Relaxed surfaces of NbVO5 (P4/nmm)

Miller indices refer to the conventional cell with roughly a = 6.9 Å, c = 4.2 Å. A slab's termination, or an adsorbate's site, needn't be the most stable one. Unless it was free, the lattice is the bulk crystal's, which may come from another functional.

A (001) slab with OH added as an adsorbate (1 H, 4 Nb, 21 O and 4 V atoms, net moment 1 μB), relaxed in r2SCAN with the first 8 atoms held:
30
Lattice="6.7633 0 0 0 6.7633 0 0 0 24.9059" pbc="T T F"
O 5.069 5.074 6.028
Nb 5.071 5.074 7.714
O 5.066 0.311 8.062
O 5.075 3.073 8.061
O 0.307 5.079 8.066
O 3.071 5.07 8.069
V 5.07 1.693 9.034
V 1.689 5.074 9.039
O 3.611 1.705 9.961
O 6.528 1.696 9.964
O 1.683 3.633 9.995
O 1.699 6.528 9.973
O 5.067 5.08 10.225
Nb 1.687 1.693 10.454
Nb 5.05 5.115 11.97
O 1.685 1.67 12.192
O 5.017 0.331 12.269
O 0.284 5.158 12.337
O 5.096 3.16 12.381
O 3.121 5.095 12.425
V 5.055 1.708 13.295
V 1.688 5.073 13.364
O 5.718 5.163 14.222
O 6.441 1.567 14.275
O 3.672 1.67 14.276
O 1.658 3.66 14.282
O 1.694 6.419 14.381
Nb 1.683 1.678 14.647
H 5.998 6.029 14.578
O 1.675 1.71 16.334

A (001) slab with O added as an adsorbate (4 Nb, 21 O and 4 V atoms), relaxed in r2SCAN with the first 8 atoms held:
29
Lattice="6.7633 0 0 0 6.7633 0 0 0 24.9059" pbc="T T F"
O 5.069 5.074 6.028
Nb 5.071 5.074 7.714
O 5.066 0.311 8.062
O 5.075 3.073 8.061
O 0.307 5.079 8.066
O 3.071 5.07 8.069
V 5.07 1.693 9.034
V 1.689 5.074 9.039
O 3.605 1.693 9.948
O 6.516 1.695 9.991
O 1.675 3.625 9.98
O 1.693 6.526 9.979
O 4.93 5.07 10.217
Nb 1.689 1.692 10.464
Nb 4.875 5.067 11.955
O 1.735 1.685 12.203
O 0.321 5.044 12.15
O 5.036 0.258 12.362
O 5.042 3.116 12.366
O 3.02 5.074 12.393
V 5.117 1.685 13.327
V 1.628 5.073 13.518
O 6.5 5.081 13.525
O 6.561 1.689 14.24
O 3.776 1.694 14.36
O 1.883 3.702 14.431
O 1.898 6.441 14.442
Nb 1.768 1.684 14.699
O 1.699 1.693 16.383

A (001) slab with O added as an adsorbate (4 Nb, 21 O and 4 V atoms, net moment 2 μB), relaxed in r2SCAN with the first 8 atoms held:
29
Lattice="6.7633 0 0 0 6.7633 0 0 0 24.9059" pbc="T T F"
O 5.069 5.074 6.028
Nb 5.071 5.074 7.714
O 5.066 0.311 8.062
O 5.075 3.073 8.061
O 0.307 5.079 8.066
O 3.071 5.07 8.069
V 5.07 1.693 9.034
V 1.689 5.074 9.039
O 3.613 1.698 9.965
O 6.524 1.689 9.971
O 1.686 3.627 9.985
O 1.695 6.524 9.983
O 5.043 5.075 10.204
Nb 1.687 1.693 10.459
Nb 5 5.077 11.951
O 1.694 1.691 12.195
O 0.267 5.084 12.29
O 5.037 0.265 12.368
O 5.045 3.129 12.375
O 3.079 5.075 12.408
V 5.053 1.695 13.338
V 1.655 5.078 13.368
O 5.849 5.087 14.095
O 3.682 1.696 14.325
O 6.449 1.688 14.292
O 1.687 3.691 14.32
O 1.696 6.46 14.328
Nb 1.681 1.694 14.672
O 1.668 1.698 16.358

A (001) slab with O2H added as an adsorbate (1 H, 4 Nb, 22 O and 4 V atoms, net moment 1 μB), relaxed in r2SCAN with the first 8 atoms held:
31
Lattice="6.7633 0 0 0 6.7633 0 0 0 24.9059" pbc="T T F"
O 5.069 5.074 6.028
Nb 5.071 5.074 7.714
O 5.066 0.311 8.062
O 5.075 3.073 8.061
O 0.307 5.079 8.066
O 3.071 5.07 8.069
V 5.07 1.693 9.034
V 1.689 5.074 9.039
O 3.619 1.688 9.976
O 6.526 1.693 9.967
O 1.682 3.619 9.971
O 1.7 6.525 9.981
O 5.062 5.076 10.216
Nb 1.688 1.693 10.455
Nb 5.086 5.056 11.956
O 1.675 1.704 12.194
O 5.091 3.093 12.335
O 0.289 5.034 12.324
O 5.1 0.24 12.397
O 3.142 5.068 12.408
V 5.074 1.687 13.324
V 1.686 5.069 13.324
O 3.673 1.698 14.282
O 6.435 1.716 14.334
O 1.67 3.699 14.324
O 1.638 6.469 14.28
O 5.33 4.889 14.474
Nb 1.677 1.698 14.63
O 4.384 5.428 15.22
H 4.662 5.254 16.142
O 1.711 1.671 16.328

A (001) slab with O2H added as an adsorbate (1 H, 4 Nb, 22 O and 4 V atoms, net moment 1 μB), relaxed in r2SCAN with the first 8 atoms held:
31
Lattice="6.7633 0 0 0 6.7633 0 0 0 24.9059" pbc="T T F"
O 5.069 5.074 6.028
Nb 5.071 5.074 7.714
O 5.066 0.311 8.062
O 5.075 3.073 8.061
O 0.307 5.079 8.066
O 3.071 5.07 8.069
V 5.07 1.693 9.034
V 1.689 5.074 9.039
O 3.611 1.687 9.963
O 6.519 1.692 9.979
O 1.673 3.619 9.972
O 1.691 6.525 9.98
O 5.067 5.084 10.218
Nb 1.687 1.693 10.456
Nb 5.033 5.06 11.958
O 1.701 1.702 12.195
O 5.019 3.096 12.331
O 3.068 5.071 12.322
O 5.044 0.242 12.409
O 0.216 5.043 12.414
V 5.057 1.695 13.327
V 1.672 5.075 13.327
O 3.692 1.698 14.335
O 6.461 1.751 14.277
O 1.705 3.709 14.329
O 1.701 6.473 14.288
O 4.789 4.861 14.481
Nb 1.69 1.706 14.633
O 5.391 5.784 15.209
H 5.11 5.599 16.127
O 1.658 1.678 16.331

A (001) slab with O2H added as an adsorbate (1 H, 4 Nb, 22 O and 4 V atoms, net moment 1 μB), relaxed in r2SCAN with the first 8 atoms held:
31
Lattice="6.7633 0 0 0 6.7633 0 0 0 24.9059" pbc="T T F"
O 5.069 5.074 6.028
Nb 5.071 5.074 7.714
O 5.066 0.311 8.062
O 5.075 3.073 8.061
O 0.307 5.079 8.066
O 3.071 5.07 8.069
V 5.07 1.693 9.034
V 1.689 5.074 9.039
O 3.609 1.692 9.958
O 6.522 1.685 9.974
O 1.679 3.619 9.972
O 1.686 6.523 9.985
O 5.073 5.077 10.216
Nb 1.688 1.693 10.457
Nb 5.043 5.05 11.957
O 1.703 1.707 12.196
O 5.029 3.086 12.324
O 3.082 5.055 12.332
O 5.055 0.235 12.406
O 0.225 5.043 12.416
V 5.066 1.687 13.325
V 1.68 5.07 13.327
O 3.7 1.699 14.333
O 6.469 1.739 14.276
O 1.711 3.707 14.336
O 1.709 6.471 14.282
O 4.828 4.83 14.477
Nb 1.698 1.702 14.632
O 5.528 5.691 15.193
H 5.316 5.476 16.124
O 1.664 1.668 16.33

A (001) slab (4 Nb, 20 O and 4 V atoms), relaxed in r2SCAN with the first 8 atoms held:
28
Lattice="6.7633 0 0 0 6.7633 0 0 0 24.9059" pbc="T T F"
O 5.069 5.074 6.028
Nb 5.071 5.074 7.714
O 5.066 0.311 8.062
O 5.075 3.073 8.061
O 0.307 5.079 8.066
O 3.071 5.07 8.069
V 5.07 1.693 9.034
V 1.689 5.074 9.039
O 3.616 1.696 9.97
O 6.522 1.689 9.973
O 1.684 3.626 9.983
O 1.691 6.522 9.986
O 5.07 5.073 10.203
Nb 1.688 1.693 10.464
Nb 5.069 5.073 11.937
O 1.691 1.695 12.199
O 5.067 0.242 12.419
O 5.066 3.138 12.416
O 0.233 5.07 12.432
O 3.139 5.071 12.428
V 5.069 1.692 13.362
V 1.688 5.072 13.367
O 3.689 1.693 14.338
O 6.453 1.694 14.329
O 1.691 3.694 14.343
O 1.689 6.456 14.336
Nb 1.689 1.693 14.688
O 1.683 1.687 16.374
